Relaxed point defects in CaPtO3 (Cmcm)

Each is one defect in a periodic cell, named by the atoms that it adds and removes. Nearby atoms may have rearranged, and its site needn't be the most stable one. Unless it was free, the lattice is the bulk crystal's, which may come from another functional.

Ca in place of one O atom (Ca17O47Pt16, charge -1, atomic moments summing to 0.9 μB), loosely relaxed in r2SCAN:
80
Lattice="6.2832 0 -7.3502 -6.2832 0 -7.3502 0 9.8912 0" pbc="T T T"
Pt 0 9.85 -14.687
O -0.002 6.222 -14.321
Ca 0 2.399 -12.93
O -1.526 4.021 -12.901
O 1.527 4.022 -12.901
O 0.001 9.026 -12.851
Ca -1.599 7.332 -12.756
Ca 1.599 7.332 -12.754
O -1.559 1.289 -11.362
O 1.56 1.288 -11.364
O 0 6.056 -11.326
Pt -1.708 4.83 -11.108
Pt 1.707 4.831 -11.108
Pt 0 0.007 -11.043
O -3.273 3.644 -10.703
O 3.272 3.645 -10.704
O -1.568 8.634 -10.667
O 1.568 8.634 -10.667
Ca -0.001 4.737 -9.333
O -3.232 0.773 -9.187
O 3.232 0.771 -9.187
O -0.001 0.859 -9.208
O -1.828 5.756 -9.216
O 1.826 5.757 -9.216
Ca -3.232 7.447 -9.245
Ca 3.232 7.448 -9.248
Ca 0.001 7.588 -9.198
Ca -1.729 2.35 -9.123
Ca 1.73 2.347 -9.127
O -3.25 3.604 -7.685
O 3.247 3.601 -7.684
O -4.716 8.593 -7.683
O -1.556 8.64 -7.73
O 1.557 8.639 -7.729
O 4.716 8.592 -7.684
O 0.014 3.505 -7.613
Pt 0.001 0.036 -7.351
Pt -4.766 4.924 -7.355
Pt 4.763 4.922 -7.355
Pt -1.702 4.933 -7.306
Pt 1.703 4.931 -7.306
Pt -3.158 9.864 -7.34
Pt 3.16 9.863 -7.34
O 0.003 6.156 -7.146
O -4.717 1.224 -6.979
O 4.717 1.224 -6.98
O -1.597 1.266 -6.994
O 1.599 1.264 -6.993
O -3.276 6.247 -6.981
O 3.268 6.24 -6.979
Ca -1.53 7.432 -5.589
Ca 1.531 7.433 -5.587
Ca -3.138 2.453 -5.506
Ca 0.002 2.495 -5.48
Ca 3.139 2.451 -5.506
O -1.581 4.136 -5.497
O 1.587 4.137 -5.495
O -3.149 9.067 -5.514
O 0.001 9.137 -5.519
O 3.151 9.066 -5.513
O 0 6.298 -4.057
O -2.831 6.492 -4.065
O 2.832 6.491 -4.062
O -1.592 1.294 -4.041
O 1.593 1.293 -4.04
Pt -3.129 0.006 -3.692
Pt 3.13 0.006 -3.691
Pt 0.001 0.056 -3.678
Pt -1.524 4.998 -3.682
Pt 1.524 4.998 -3.681
O 0 3.627 -3.326
O -1.535 8.693 -3.337
O 1.535 8.692 -3.338
Ca -1.525 2.505 -1.87
Ca 1.525 2.506 -1.869
Ca 0 7.461 -1.85
O 0 0.811 -1.818
O -1.498 5.779 -1.827
O 1.494 5.78 -1.827
O -0.001 3.613 -0.375

Ca in place of one O atom (Ca17O47Pt16, charge -3, atomic moments summing to 1 μB), loosely relaxed in r2SCAN:
80
Lattice="6.2832 0 -7.3502 -6.2832 0 -7.3502 0 9.8912 0" pbc="T T T"
O 0.031 6.1 -14.327
Ca 0.02 2.431 -12.864
O 1.554 4.098 -12.862
Ca 1.548 7.486 -12.865
Ca -1.378 9.546 -12.868
O 0.03 6.105 -11.397
O -1.475 1.21 -11.313
O 1.688 1.364 -11.341
Pt -1.568 4.874 -11.002
Pt 1.591 4.915 -11.024
O -1.087 8.301 -10.963
Pt 0.229 9.843 -10.976
O 0.014 3.632 -10.677
O -3.182 3.661 -10.681
O 1.74 8.549 -10.691
O 3.194 3.707 -10.648
Ca -3.072 7.49 -9.281
O -3.148 0.848 -9.168
O 3.133 0.848 -9.21
Ca -1.589 2.475 -9.19
Ca 4.694 2.473 -9.187
O -4.662 5.775 -9.175
O -1.54 5.782 -9.213
O 1.621 5.778 -9.201
Ca 0.06 7.458 -9.195
Ca 1.548 2.468 -9.115
Ca 3.213 7.493 -9.092
O -0.042 0.959 -9.042
O -1.554 8.606 -7.757
O -3.086 3.708 -7.728
O 3.1 3.663 -7.698
O -0.047 3.779 -7.729
O -4.54 8.55 -7.686
O 1.458 8.699 -7.744
Pt -4.693 4.912 -7.352
Pt 4.718 4.873 -7.374
Pt -1.583 5.02 -7.366
Pt 1.549 4.969 -7.361
O 5.218 8.292 -7.405
Pt -6.049 9.846 -7.398
Pt 3.07 9.874 -7.434
Pt -3.076 0.026 -7.349
Pt -0.04 0.099 -7.293
O 4.81 1.211 -7.067
O -4.591 1.369 -7.036
O -1.615 1.361 -6.962
O -3.185 6.247 -6.998
O 3.148 6.176 -7.006
O 0.007 6.272 -7.009
O 1.253 1.589 -6.925
Ca 2.945 2.381 -5.519
Ca -3.145 2.486 -5.512
Ca -0.139 2.593 -5.511
O 4.66 4.043 -5.513
O 1.523 4.184 -5.513
O -1.668 4.259 -5.513
Ca 4.669 6.95 -5.514
Ca -1.601 7.416 -5.513
Ca 1.47 7.425 -5.513
O -0.076 9.036 -5.514
O 2.902 9.024 -5.514
O -3.112 9.08 -5.514
O -1.615 1.359 -4.064
O 1.265 1.578 -4.1
O -3.184 6.249 -4.026
O 3.147 6.178 -4.019
O 0.007 6.27 -4.016
Pt -3.078 0.024 -3.678
Pt -0.04 0.097 -3.735
Pt -1.586 5.02 -3.659
Pt 1.552 4.968 -3.665
Pt 3.07 9.876 -3.595
O -0.047 3.778 -3.298
O -1.554 8.607 -3.269
O 1.459 8.697 -3.284
O -0.04 0.959 -1.988
Ca 1.549 2.468 -1.908
O -1.539 5.781 -1.813
Ca 0.062 7.457 -1.829
O 0.014 3.629 -0.35

Ca in place of one Pt atom (Ca17O48Pt15, charge -1, atomic moments summing to 0.9 μB), loosely relaxed in r2SCAN:
80
Lattice="6.2832 0 -7.3502 -6.2832 0 -7.3502 0 9.8912 0" pbc="T T T"
O 0.001 6.211 -14.351
Ca 0.001 2.449 -12.876
O -1.564 4.131 -12.864
O 1.566 4.131 -12.864
O -0.001 9.019 -12.707
O 0.001 6.208 -11.374
O -1.548 1.251 -11.339
O 1.55 1.25 -11.339
Pt -1.57 4.944 -11.03
Pt 1.572 4.945 -11.031
Pt 0 9.856 -10.951
O -3.143 3.675 -10.675
O 0.001 3.67 -10.684
O 3.144 3.675 -10.675
O -1.593 8.608 -10.629
O 1.594 8.608 -10.629
O -3.124 0.79 -9.188
O 3.129 0.79 -9.188
O 0.003 0.855 -9.151
Ca -4.711 2.468 -9.169
Ca -1.574 2.501 -9.178
Ca 1.578 2.502 -9.179
Ca 4.714 2.467 -9.168
O -1.559 5.751 -9.189
O 1.561 5.751 -9.19
Ca -3.129 7.418 -9.174
Ca 0.001 7.414 -9.174
Ca 3.13 7.418 -9.174
O -3.121 3.698 -7.708
O 0.002 3.671 -7.712
O 3.122 3.698 -7.708
O -4.553 8.478 -7.732
O 4.555 8.479 -7.734
O -1.556 8.597 -7.701
O 1.557 8.597 -7.7
Pt -3.132 0.001 -7.351
Pt 0.001 0.001 -7.352
Pt 3.135 0.001 -7.351
Pt -4.707 4.946 -7.352
Pt -1.561 4.946 -7.351
Pt 1.563 4.947 -7.352
Pt 4.709 4.946 -7.352
O -1.555 1.296 -7.003
O 1.558 1.295 -7.002
O -4.552 1.414 -6.97
O 4.555 1.415 -6.971
O -3.121 6.194 -6.995
O 0.001 6.222 -6.99
O 3.124 6.195 -6.995
O -0.001 9.038 -5.553
Ca -3.129 2.474 -5.529
Ca 0.001 2.479 -5.529
Ca 3.131 2.475 -5.53
O -1.559 4.141 -5.513
O 1.561 4.142 -5.514
Ca -4.712 7.425 -5.535
Ca -1.576 7.39 -5.524
Ca 1.577 7.391 -5.525
Ca 4.714 7.424 -5.534
O -3.127 9.102 -5.515
O 3.126 9.101 -5.515
O -1.592 1.285 -4.074
O 1.594 1.284 -4.074
O -3.142 6.217 -4.028
O 0.001 6.222 -4.019
O 3.145 6.217 -4.028
Pt 0.001 0.036 -3.753
Pt -3.14 0.001 -3.677
Pt 3.143 0.001 -3.677
Pt -1.57 4.948 -3.672
Pt 1.572 4.948 -3.673
O -1.549 8.642 -3.364
O 1.55 8.642 -3.364
O 0.001 3.684 -3.329
O 0.003 0.873 -1.995
O -1.564 5.762 -1.839
O 1.566 5.762 -1.839
Ca 0.001 7.445 -1.826
O 0.001 3.681 -0.352
Ca 0.001 0.001 -0.001

Pt in place of one O atom (Ca16O47Pt17, charge +2), loosely relaxed in r2SCAN:
80
Lattice="6.2832 0 -7.3502 -6.2832 0 -7.3502 0 9.8912 0" pbc="T T T"
O 0 6.166 -14.394
Ca 0.011 2.471 -12.863
O -1.557 4.135 -12.863
Ca 1.537 7.428 -12.863
Pt -0.938 9.153 -12.862
O 1.618 1.297 -11.338
O 0 6.165 -11.331
O -1.555 1.351 -11.249
Pt -3.143 0.04 -10.976
Pt 1.583 4.929 -11.027
Pt 0.078 0.088 -10.894
Pt -1.565 4.877 -10.945
O -3.158 3.645 -10.656
O 0.025 3.643 -10.655
O 3.162 3.681 -10.697
O -1.539 8.666 -10.679
O 1.588 8.65 -10.661
O -3.149 0.838 -9.168
O 3.134 0.838 -9.209
Ca -4.692 2.544 -9.208
Ca 1.591 2.544 -9.168
O -4.71 5.743 -9.182
O -1.566 5.749 -9.159
O 1.573 5.742 -9.194
Ca -3.144 7.398 -9.164
Ca 0.018 7.396 -9.163
Ca 3.139 7.398 -9.213
Ca -1.564 2.504 -9.111
O 0.044 0.893 -9.047
O 3.125 3.647 -7.72
O -3.121 3.682 -7.68
O -0.011 3.684 -7.678
O -4.696 8.649 -7.716
O -1.544 8.639 -7.711
O 1.594 8.63 -7.684
O 4.744 8.667 -7.698
Pt 3.138 0.04 -7.401
Pt 1.562 4.932 -7.359
Pt 4.72 4.877 -7.431
Pt -3.113 0.005 -7.348
Pt 0.02 0.001 -7.307
Pt -4.702 4.928 -7.349
Pt -1.568 4.958 -7.328
O 4.728 1.35 -7.128
O 3.14 6.168 -7.065
O -4.665 1.299 -7.038
O -1.555 1.26 -6.968
O 1.588 1.27 -6.971
O -3.155 6.226 -6.991
O 0.014 6.224 -6.995
Ca -3.122 2.486 -5.513
Ca 0.01 2.495 -5.513
Ca 3.15 2.497 -5.513
O -4.713 4.117 -5.513
O -1.565 4.138 -5.513
O 1.588 4.135 -5.513
Ca 4.655 6.744 -5.513
Ca -1.575 7.404 -5.513
Ca 1.584 7.37 -5.513
O 0.051 9.024 -5.513
O -3.153 9.078 -5.513
O 3.226 9.102 -5.513
O -1.555 1.263 -4.059
O 1.587 1.268 -4.054
O -3.155 6.227 -4.034
O 0.015 6.223 -4.03
O 3.14 6.169 -3.96
Pt -3.109 0.005 -3.679
Pt 0.015 0.001 -3.72
Pt 1.564 4.931 -3.667
Pt -1.57 4.958 -3.698
O -0.011 3.686 -3.349
O -1.544 8.637 -3.315
O 1.593 8.631 -3.343
O 0.044 0.893 -1.98
Ca -1.565 2.504 -1.915
O -1.566 5.749 -1.867
Ca 0.017 7.396 -1.863
O 0.024 3.642 -0.372
Pt 0.08 0.089 -0.134

Pt in place of one O atom (Ca16O47Pt17, charge -2, atomic moments summing to 1.9 μB), loosely relaxed in r2SCAN:
80
Lattice="6.2832 0 -7.3502 -6.2832 0 -7.3502 0 9.8912 0" pbc="T T T"
O -0.01 6.227 -14.34
Ca 0.062 2.499 -12.864
O -1.566 4.133 -12.864
Ca 1.458 7.614 -12.864
Pt -0.714 9.809 -12.868
O -1.762 1.34 -11.35
O -0.01 6.227 -11.386
O 1.665 1.303 -11.287
Pt -1.574 4.946 -11.026
Pt 1.568 4.958 -11.035
O -3.155 3.699 -10.67
O -0.003 3.68 -10.684
O 3.135 3.693 -10.676
O 1.789 8.5 -10.66
Pt 0.094 9.835 -10.65
O -1.679 8.606 -10.54
O -3.136 0.824 -9.19
O 3.145 0.822 -9.187
Ca -4.687 2.503 -9.198
Ca -1.579 2.489 -9.183
Ca 1.595 2.502 -9.178
Ca 4.704 2.487 -9.195
O -1.571 5.749 -9.186
O 1.553 5.758 -9.193
Ca -3.135 7.412 -9.191
Ca -0.01 7.429 -9.176
Ca 3.147 7.411 -9.185
O 0.018 0.98 -8.932
O 4.6 8.603 -7.835
O -3.149 3.693 -7.702
O -0.001 3.688 -7.702
O 3.129 3.697 -7.708
O -4.497 8.504 -7.718
O -1.53 8.601 -7.662
O 1.502 8.593 -7.7
Pt -3.087 0.003 -7.356
Pt 4.707 4.946 -7.352
Pt 1.559 4.951 -7.357
Pt 3.07 9.876 -7.374
Pt -1.582 4.943 -7.348
Pt -4.713 4.959 -7.343
Pt -0.01 0.014 -7.244
O -4.614 1.307 -7.088
O 4.524 1.336 -7.032
O -3.15 6.208 -6.995
O -0.015 6.205 -6.998
O 3.13 6.207 -7.002
O -1.567 1.318 -6.942
O 1.556 1.291 -6.93
Ca -3.142 2.427 -5.513
Ca -0.006 2.49 -5.513
Ca 3.111 2.478 -5.515
O -4.675 4.146 -5.514
O -1.588 4.13 -5.513
O 1.561 4.154 -5.513
Ca 4.62 7.342 -5.514
Ca -1.634 7.375 -5.513
Ca 1.521 7.358 -5.513
O -0.035 8.92 -5.512
O 3.005 9.03 -5.513
O -3.114 9.093 -5.514
O -1.567 1.318 -4.082
O 1.558 1.289 -4.096
O -3.148 6.205 -4.029
O -0.015 6.206 -4.026
O 3.13 6.207 -4.023
Pt -0.01 0.014 -3.78
Pt -3.087 0.002 -3.67
Pt -1.579 4.942 -3.678
Pt 1.558 4.952 -3.669
Pt 3.072 9.877 -3.653
O -1.531 8.601 -3.365
O 0 3.687 -3.325
O 1.505 8.593 -3.326
O 0.021 0.979 -2.091
O -1.57 5.749 -1.84
O 1.553 5.76 -1.834
Ca -0.01 7.431 -1.849
Pt 0.092 9.836 -0.368
O -0.003 3.681 -0.345

Pt in place of one O atom (Ca16O47Pt17, charge +1, atomic moments summing to 0.9 μB), loosely relaxed in r2SCAN:
80
Lattice="6.2832 0 -7.3502 -6.2832 0 -7.3502 0 9.8912 0" pbc="T T T"
O -0.003 6.164 -14.391
Ca 0.011 2.437 -12.864
O -1.552 4.128 -12.863
O 1.564 4.108 -12.863
Ca 1.543 7.412 -12.863
Pt -0.769 9.135 -12.867
O 1.599 1.303 -11.319
O -0.003 6.163 -11.334
O -1.56 1.344 -11.246
Pt -3.131 0.028 -10.987
Pt -1.566 4.879 -10.952
Pt 1.578 4.925 -11.026
Pt 0.044 0.091 -10.823
O -3.156 3.649 -10.66
O 0.019 3.643 -10.655
O 3.162 3.681 -10.697
O 1.579 8.643 -10.63
O -1.55 8.665 -10.622
O -3.142 0.836 -9.174
O 3.14 0.837 -9.202
Ca -4.677 2.542 -9.213
Ca 1.606 2.543 -9.164
O -4.713 5.747 -9.183
O 1.57 5.747 -9.193
O -1.568 5.752 -9.161
Ca -3.144 7.415 -9.16
Ca 0.012 7.412 -9.151
Ca 3.138 7.415 -9.217
Ca -1.558 2.495 -9.106
O 0.068 0.949 -8.999
O 4.732 8.665 -7.756
O -3.121 3.682 -7.68
O -0.011 3.689 -7.674
O 3.127 3.651 -7.717
O -4.704 8.643 -7.747
O -1.55 8.632 -7.689
O 1.595 8.629 -7.665
Pt -3.127 0.004 -7.351
Pt 3.151 0.029 -7.39
Pt 1.563 4.935 -7.357
Pt 4.718 4.88 -7.424
Pt 0.023 0.006 -7.284
Pt -4.707 4.925 -7.35
Pt -1.569 4.957 -7.328
O -4.685 1.304 -7.057
O 4.722 1.345 -7.131
O 3.139 6.171 -7.063
O -1.565 1.261 -6.955
O -3.159 6.22 -6.994
O 0.014 6.222 -6.992
O 1.601 1.268 -6.949
Ca -3.132 2.467 -5.513
Ca 0.009 2.485 -5.513
Ca 3.152 2.483 -5.513
O -1.572 4.133 -5.513
O 1.59 4.132 -5.513
Ca 4.639 6.788 -5.513
Ca -1.594 7.398 -5.513
Ca 1.587 7.401 -5.513
O 0.008 8.978 -5.513
O -3.181 9.075 -5.513
O 3.285 9.091 -5.514
O -1.564 1.261 -4.071
O 1.602 1.268 -4.077
O -3.159 6.221 -4.031
O 0.014 6.221 -4.032
O 3.14 6.172 -3.963
Pt -3.126 0.004 -3.675
Pt 0.023 0.006 -3.742
Pt 1.565 4.934 -3.669
Pt -1.571 4.957 -3.698
O -0.01 3.69 -3.352
O 1.595 8.629 -3.362
O -1.55 8.632 -3.338
O 0.068 0.948 -2.025
Ca -1.559 2.495 -1.92
O -1.568 5.752 -1.865
Ca 0.012 7.412 -1.875
O 0.019 3.643 -0.372
Pt 0.043 0.09 -0.199

Pt in place of one O atom (Ca16O47Pt17, charge -1, atomic moments summing to 0.9 μB), loosely relaxed in r2SCAN:
80
Lattice="6.2832 0 -7.3502 -6.2832 0 -7.3502 0 9.8912 0" pbc="T T T"
O -0.023 6.178 -14.379
O 1.527 4.097 -12.873
Ca -0.027 2.364 -12.798
Ca 1.521 7.488 -12.837
Pt -0.664 9.193 -12.71
O -0.019 6.179 -11.367
O 1.707 1.348 -11.297
O -1.769 1.448 -11.35
Pt -1.589 4.916 -10.988
Pt 1.561 4.935 -11.044
Pt 0.124 0.142 -10.676
O -3.191 3.7 -10.665
O -0.007 3.666 -10.668
O 3.151 3.691 -10.699
O 1.759 8.538 -10.625
O -1.59 8.708 -10.639
O 3.155 0.831 -9.191
O -3.155 0.85 -9.188
Ca -1.601 2.518 -9.178
Ca 1.62 2.543 -9.174
O -1.581 5.786 -9.185
O 1.56 5.759 -9.208
Ca 3.159 7.424 -9.186
Ca -3.158 7.463 -9.19
Ca 0.017 7.456 -9.214
O 0.029 1.064 -8.915
O -3.145 3.694 -7.696
O -0.03 3.708 -7.697
O 3.11 3.666 -7.72
O -4.702 8.634 -7.729
O 1.546 8.639 -7.682
O 4.71 8.644 -7.746
O -1.561 8.653 -7.704
Pt -3.143 0.021 -7.354
Pt 3.133 0.005 -7.363
Pt -4.731 4.937 -7.351
Pt 4.704 4.898 -7.405
Pt -1.592 4.971 -7.353
Pt 1.542 4.954 -7.37
Pt -0.002 0.036 -7.257
O 4.699 1.322 -7.109
O 3.116 6.182 -7.06
O -4.708 1.308 -7.041
O -3.178 6.228 -7.005
O -0.012 6.236 -7.021
O -1.596 1.29 -6.939
O 1.592 1.277 -6.928
Ca -3.154 2.467 -5.514
Ca -0.011 2.494 -5.518
Ca 3.119 2.491 -5.527
O -1.594 4.146 -5.529
O 4.719 4.125 -5.52
O 1.554 4.16 -5.518
Ca 4.588 6.954 -5.548
Ca -1.625 7.388 -5.521
Ca 1.537 7.398 -5.512
O -0.033 8.953 -5.515
O -3.141 9.089 -5.52
O 3.108 9.052 -5.522
O -1.549 1.305 -4.079
O 1.553 1.292 -4.085
O -3.158 6.204 -4.04
O -0.02 6.235 -4.039
O 3.124 6.206 -3.987
Pt -3.084 0.006 -3.674
Pt 0.006 0.01 -3.749
Pt 3.105 0.034 -3.677
Pt -1.583 4.958 -3.698
Pt 1.546 4.971 -3.671
O -0.009 3.705 -3.347
O -1.533 8.604 -3.343
O 1.549 8.604 -3.339
O 0.041 0.947 -2.031
Ca -1.558 2.482 -1.911
Ca 1.579 2.518 -1.866
O -1.561 5.751 -1.863
Ca -0.001 7.452 -1.858
O 1.56 5.775 -1.832
O -0.004 3.654 -0.371
Pt 0.027 0.068 -0.159

Pt in place of one Ca atom (Ca15O48Pt17, charge +2), loosely relaxed in r2SCAN:
80
Lattice="6.2832 0 -7.3502 -6.2832 0 -7.3502 0 9.8912 0" pbc="T T T"
O 0.001 6.226 -14.391
Pt -0.001 2.684 -13.313
O -1.456 4.056 -12.892
O 1.459 4.057 -12.892
Ca -1.567 7.419 -12.85
O -0.001 9.09 -12.854
Ca 1.566 7.422 -12.848
O 0.001 6.186 -11.377
O -1.576 1.258 -11.348
O 1.58 1.262 -11.345
Pt -0.003 0.013 -11.025
Pt -1.55 4.909 -11.021
Pt 1.551 4.908 -11.022
Pt -3.139 9.883 -11.007
Pt 3.136 9.884 -11.005
O -3.134 3.658 -10.694
O 3.136 3.659 -10.694
O -1.566 8.619 -10.669
O 1.562 8.622 -10.666
O 0 3.663 -10.638
O -3.147 0.801 -9.156
O 0.001 0.796 -9.177
O 3.149 0.802 -9.156
Ca -1.562 2.462 -9.186
Ca 1.563 2.461 -9.186
O -1.59 5.755 -9.214
O 1.58 5.752 -9.215
Ca 0.001 7.426 -9.213
Ca -3.138 7.454 -9.209
Ca 3.138 7.453 -9.209
O -3.149 3.672 -7.71
O 0.001 3.68 -7.696
O 3.151 3.672 -7.711
O -4.703 8.625 -7.668
O 4.706 8.625 -7.672
O -1.606 8.651 -7.678
O 1.609 8.652 -7.677
Pt -1.572 4.94 -7.369
Pt 1.574 4.939 -7.368
Pt -4.699 4.964 -7.402
Pt 4.701 4.963 -7.402
Pt -3.145 0.016 -7.307
Pt 0.001 0.004 -7.337
Pt 3.149 0.017 -7.307
Pt -6.282 9.868 -7.35
O -1.563 1.276 -6.983
O 1.566 1.276 -6.982
O -4.836 1.359 -6.984
O 4.836 1.361 -6.985
O -3.157 6.199 -7.023
O 0.001 6.22 -7.026
O 3.159 6.197 -7.023
Ca -3.171 2.435 -5.47
Ca 3.172 2.437 -5.471
Ca 0 2.48 -5.514
O -1.603 4.135 -5.525
O 1.605 4.134 -5.524
Ca -1.571 7.402 -5.499
Ca 1.569 7.405 -5.498
O -3.139 9.08 -5.484
O -0.002 9.078 -5.509
O 3.143 9.079 -5.486
O -3.162 6.188 -4.053
O 3.162 6.189 -4.054
O -1.572 1.258 -4.022
O 1.57 1.258 -4.022
O 0.002 6.203 -4.031
Pt -1.583 4.943 -3.688
Pt 1.585 4.942 -3.688
Pt -0.002 9.88 -3.674
O 0 3.694 -3.307
O -1.563 8.609 -3.319
O 1.56 8.61 -3.319
Ca 1.593 2.449 -1.916
Ca -1.597 2.451 -1.913
O -1.587 5.784 -1.859
O 1.586 5.784 -1.859
O -0.004 0.791 -1.837
Ca 0 7.45 -1.845
O 0.001 3.708 -0.438

Pt in place of one Ca atom (Ca15O48Pt17, charge +1, atomic moments summing to 0.9 μB), loosely relaxed in r2SCAN:
80
Lattice="6.2832 0 -7.3502 -6.2832 0 -7.3502 0 9.8912 0" pbc="T T T"
O 0.001 6.235 -14.393
Pt 0.002 2.665 -13.289
O -1.447 4.059 -12.896
O 1.455 4.062 -12.897
Ca -1.568 7.423 -12.85
O 0.001 9.072 -12.856
Ca 1.569 7.423 -12.85
O 0.001 6.196 -11.375
O -1.592 1.254 -11.343
O 1.592 1.253 -11.344
Pt -0.001 0.016 -11.029
Pt -1.545 4.914 -11.022
Pt 1.547 4.913 -11.022
Pt -3.142 9.88 -10.996
Pt 3.143 9.88 -10.996
O -3.13 3.662 -10.695
O 3.132 3.662 -10.696
O -1.565 8.618 -10.663
O 1.565 8.618 -10.663
O 0.001 3.679 -10.617
O -3.156 0.809 -9.151
O -0.002 0.813 -9.177
O 3.152 0.809 -9.152
Ca -1.566 2.457 -9.189
Ca 1.564 2.457 -9.19
O -1.589 5.762 -9.213
O 1.58 5.759 -9.213
Ca 0.001 7.436 -9.211
Ca -3.14 7.456 -9.205
Ca 3.139 7.453 -9.205
O -3.153 3.676 -7.713
O 0 3.674 -7.693
O 3.154 3.675 -7.713
O -4.704 8.624 -7.673
O 1.602 8.649 -7.679
O 4.703 8.623 -7.673
O -1.605 8.65 -7.679
Pt -1.573 4.939 -7.368
Pt 1.574 4.938 -7.366
Pt -4.707 4.967 -7.404
Pt 4.709 4.965 -7.404
Pt -3.149 0.016 -7.304
Pt 0 0.005 -7.336
Pt 3.147 0.015 -7.306
Pt 6.283 9.868 -7.349
O -4.826 1.35 -6.983
O -1.567 1.276 -6.978
O 1.566 1.276 -6.979
O 4.824 1.348 -6.983
O -3.15 6.205 -7.017
O 0.001 6.217 -7.025
O 3.152 6.204 -7.017
Ca -3.183 2.433 -5.47
Ca 3.186 2.432 -5.471
Ca 0.001 2.472 -5.514
O -1.606 4.125 -5.528
O 1.61 4.123 -5.526
Ca -1.571 7.406 -5.499
Ca 1.571 7.406 -5.499
O -3.139 9.071 -5.48
O 0.001 9.062 -5.51
O 3.142 9.071 -5.481
O -3.16 6.19 -4.052
O 3.161 6.189 -4.054
O -1.573 1.26 -4.02
O 1.573 1.259 -4.02
O 0.001 6.2 -4.036
Pt -1.58 4.939 -3.692
Pt 1.582 4.939 -3.692
Pt -0.001 9.88 -3.674
O 0.001 3.677 -3.341
O -1.555 8.6 -3.316
O 1.554 8.601 -3.316
Ca -1.586 2.454 -1.906
Ca 1.584 2.454 -1.907
O -1.589 5.788 -1.861
O 1.587 5.788 -1.862
O -0.002 0.805 -1.836
Ca 0 7.453 -1.848
O 0.001 3.743 -0.498
